Relaxed structures: P6/mmm ScB2(11-20) on Pa-3 FeS2(100)

3 cells of ScB2(11-20) on 2 of FeS2(100), with [1-100] along [010]; the film is strained by +1.8% and −1.0% in the plane and −0.1% along its normal. The learned potential PET-MAD placed the film on the substrate, for up to three pairs of terminations. DFT then relaxed up to 6 Å on each side of the interface, with the rest of the substrate held and the rest of the film rigid, and the same atoms of each slab alone.

The interface (48 B, 36 Fe, 72 S and 24 Sc atoms), relaxed in r2SCAN+rVV10:
180
Lattice="5.3892 0 0 0 10.7784 0 0 0 50.4" pbc="T T F"
S 4.743 2.061 7.594
S 3.337 4.755 7.597
S 4.743 7.45 7.594
S 3.337 10.144 7.597
Fe 5.34 0.066 8.314
Fe 2.745 2.758 8.315
Fe 5.34 5.455 8.314
Fe 2.745 8.147 8.315
S 2.064 0.661 8.734
S 0.63 3.357 8.731
S 2.064 6.05 8.734
S 0.63 8.746 8.731
S 4.77 0.629 10.266
S 3.316 3.322 10.266
S 4.77 6.018 10.266
S 3.316 8.712 10.266
Fe 5.384 2.689 10.877
Fe 2.704 5.382 10.878
Fe 5.384 8.078 10.877
Fe 2.704 10.772 10.878
S 2.068 2.064 11.493
S 0.629 4.759 11.493
S 2.068 7.453 11.493
S 0.629 10.148 11.493
S 4.77 2.075 12.937
S 3.314 4.77 12.937
S 4.77 7.465 12.937
S 3.314 10.159 12.937
Fe 0 0 13.556
Fe 2.695 2.695 13.556
Fe 0 5.389 13.556
Fe 2.695 8.084 13.556
S 2.075 0.619 14.176
S 0.619 3.314 14.176
S 2.075 6.008 14.176
S 0.619 8.703 14.176
S 4.77 0.619 15.632
S 3.314 3.314 15.632
S 4.77 6.008 15.632
S 3.314 8.703 15.632
Fe 2.695 0 16.251
Fe 0 2.695 16.251
Fe 2.695 5.389 16.251
Fe 0 8.084 16.251
S 2.075 2.075 16.87
S 0.619 4.77 16.87
S 2.075 7.465 16.87
S 0.619 10.159 16.87
S 4.77 2.075 18.327
S 3.314 4.77 18.327
S 4.77 7.465 18.327
S 3.314 10.159 18.327
Fe 0 0 18.946
Fe 2.695 2.695 18.946
Fe 0 5.389 18.946
Fe 2.695 8.084 18.946
S 2.075 0.619 19.565
S 0.619 3.314 19.565
S 2.075 6.008 19.565
S 0.619 8.703 19.565
S 4.77 0.619 21.021
S 3.314 3.314 21.021
S 4.77 6.008 21.021
S 3.314 8.703 21.021
Fe 2.695 0 21.64
Fe 0 2.695 21.64
Fe 2.695 5.389 21.64
Fe 0 8.084 21.64
S 2.075 2.075 22.259
S 0.619 4.77 22.259
S 2.075 7.465 22.259
S 0.619 10.159 22.259
S 4.77 2.075 23.716
S 3.314 4.77 23.716
S 4.77 7.465 23.716
S 3.314 10.159 23.716
Fe 0 0 24.335
Fe 2.695 2.695 24.335
Fe 0 5.389 24.335
Fe 2.695 8.084 24.335
S 2.075 0.619 24.954
S 0.619 3.314 24.954
S 2.075 6.008 24.954
S 0.619 8.703 24.954
S 4.768 0.631 26.372
S 3.306 3.323 26.405
S 4.766 6.014 26.421
S 3.321 8.71 26.404
Fe 2.7 0.007 27.013
Fe 5.369 2.7 27.013
Fe 2.697 5.391 27.041
Fe 0.002 8.085 27.022
S 2.063 2.082 27.641
S 0.644 10.166 27.582
S 0.615 4.77 27.666
S 2.073 7.464 27.651
S 4.713 2.047 29.067
S 3.397 10.142 29.087
S 3.347 4.736 29.187
S 4.71 7.43 29.18
Fe 0.064 0.012 29.573
Fe 2.651 2.662 29.764
Fe 0.014 5.38 29.829
Fe 2.657 8.134 29.752
S 0.696 8.894 30.249
S 0.64 3.295 30.295
S 1.914 0.747 30.426
S 2.014 6.119 30.352
Sc 3.981 0.259 31.722
Sc 4.038 3.966 31.809
Sc 4.113 7.379 31.824
B 2.281 2.264 31.949
B 0.557 2.315 31.983
B 2.303 9.005 31.965
B 0.457 5.649 32.055
B 2.147 5.656 32.123
B 0.596 9.058 32.054
Sc 1.381 0.296 33.293
B 3.199 2.105 33.402
B 4.952 2.122 33.373
B 3.209 9.235 33.412
B 4.964 9.254 33.409
B 3.174 5.691 33.487
B 4.928 5.681 33.501
Sc 1.375 3.907 33.556
Sc 1.379 7.433 33.582
Sc 4.079 0.291 34.956
B 0.489 2.063 34.976
B 2.279 2.063 34.986
Sc 4.069 3.867 35.012
B 2.272 5.672 35.048
Sc 4.074 7.481 35.026
B 0.491 9.285 34.99
B 2.285 9.287 34.993
B 0.459 5.667 35.059
Sc 1.384 0.287 36.557
B 3.181 2.07 36.557
B 4.966 2.07 36.551
Sc 1.376 3.866 36.586
B 3.181 5.675 36.591
B 4.958 5.674 36.595
Sc 1.38 7.482 36.592
B 3.184 9.288 36.561
B 4.969 9.286 36.556
Sc 4.074 0.286 38.136
B 0.481 2.082 38.136
B 2.277 2.082 38.136
Sc 4.074 3.878 38.136
B 0.481 5.675 38.136
B 2.277 5.675 38.136
Sc 4.074 7.471 38.136
B 0.481 9.268 38.136
B 2.277 9.268 38.136
Sc 1.38 0.286 39.702
B 3.175 2.08 39.686
B 4.974 2.08 39.685
Sc 1.38 3.879 39.702
B 3.175 5.673 39.686
B 4.974 5.673 39.685
Sc 1.38 7.472 39.702
B 3.175 9.266 39.686
B 4.974 9.266 39.685
Sc 4.074 0.285 41.212
Sc 4.074 3.878 41.212
Sc 4.074 7.47 41.212
B 0.506 2.079 41.271
B 2.253 2.08 41.269
B 0.506 5.672 41.271
B 2.253 5.673 41.269
B 0.506 9.265 41.271
B 2.253 9.266 41.269
B 3.268 2.082 42.649
B 4.878 2.083 42.644
B 3.268 5.675 42.649
B 4.878 5.676 42.644
B 3.268 9.268 42.649
B 4.878 9.269 42.644
Sc 1.383 0.284 42.873
Sc 1.383 3.877 42.873
Sc 1.383 7.47 42.873

The strained slab of P6/mmm ScB2(11-20) alone (48 B and 24 Sc atoms), relaxed in r2SCAN+rVV10:
72
Lattice="5.3892 0 0 0 10.7784 0 0 0 25.6" pbc="T T F"
Sc 4.068 0.3 7.205
Sc 4.068 3.893 7.205
Sc 4.068 7.486 7.205
B 0.563 2.097 7.474
B 2.181 2.097 7.474
B 0.563 5.69 7.473
B 2.181 5.69 7.474
B 0.563 9.283 7.473
B 2.181 9.283 7.474
Sc 1.372 0.3 8.9
B 3.192 2.097 8.868
B 4.942 2.097 8.869
Sc 1.372 3.893 8.9
B 3.192 5.69 8.868
B 4.942 5.69 8.869
Sc 1.372 7.486 8.9
B 3.192 9.282 8.869
B 4.942 9.283 8.869
Sc 4.067 0.3 10.428
Sc 4.067 3.893 10.428
Sc 4.067 7.486 10.428
B 0.476 2.097 10.458
B 2.269 2.097 10.458
B 0.476 5.69 10.458
B 2.269 5.69 10.458
B 0.476 9.283 10.458
B 2.269 9.283 10.458
Sc 1.373 0.301 12.012
B 3.177 2.097 12.015
B 4.957 2.097 12.015
Sc 1.373 3.893 12.012
B 3.177 5.69 12.015
B 4.957 5.69 12.015
Sc 1.373 7.486 12.012
B 3.177 9.283 12.015
B 4.957 9.283 12.015
Sc 4.067 0.301 13.579
B 0.474 2.097 13.579
B 2.271 2.097 13.579
Sc 4.067 3.893 13.579
B 0.474 5.69 13.579
B 2.271 5.69 13.579
Sc 4.067 7.486 13.579
B 0.474 9.283 13.579
B 2.271 9.283 13.579
Sc 1.373 0.301 15.145
B 3.168 2.095 15.129
B 4.967 2.095 15.128
Sc 1.373 3.894 15.145
B 3.168 5.688 15.129
B 4.967 5.688 15.128
Sc 1.373 7.487 15.145
B 3.168 9.281 15.129
B 4.967 9.281 15.128
Sc 4.067 0.3 16.654
B 0.5 2.095 16.713
B 2.247 2.095 16.712
Sc 4.067 3.893 16.654
B 0.5 5.687 16.713
B 2.247 5.688 16.712
Sc 4.067 7.485 16.654
B 0.5 9.28 16.713
B 2.247 9.281 16.712
B 3.261 2.097 18.092
B 4.872 2.098 18.087
B 3.261 5.69 18.092
B 4.872 5.691 18.087
B 3.261 9.283 18.092
B 4.872 9.284 18.087
Sc 1.376 0.299 18.316
Sc 1.376 3.892 18.316
Sc 1.376 7.485 18.316
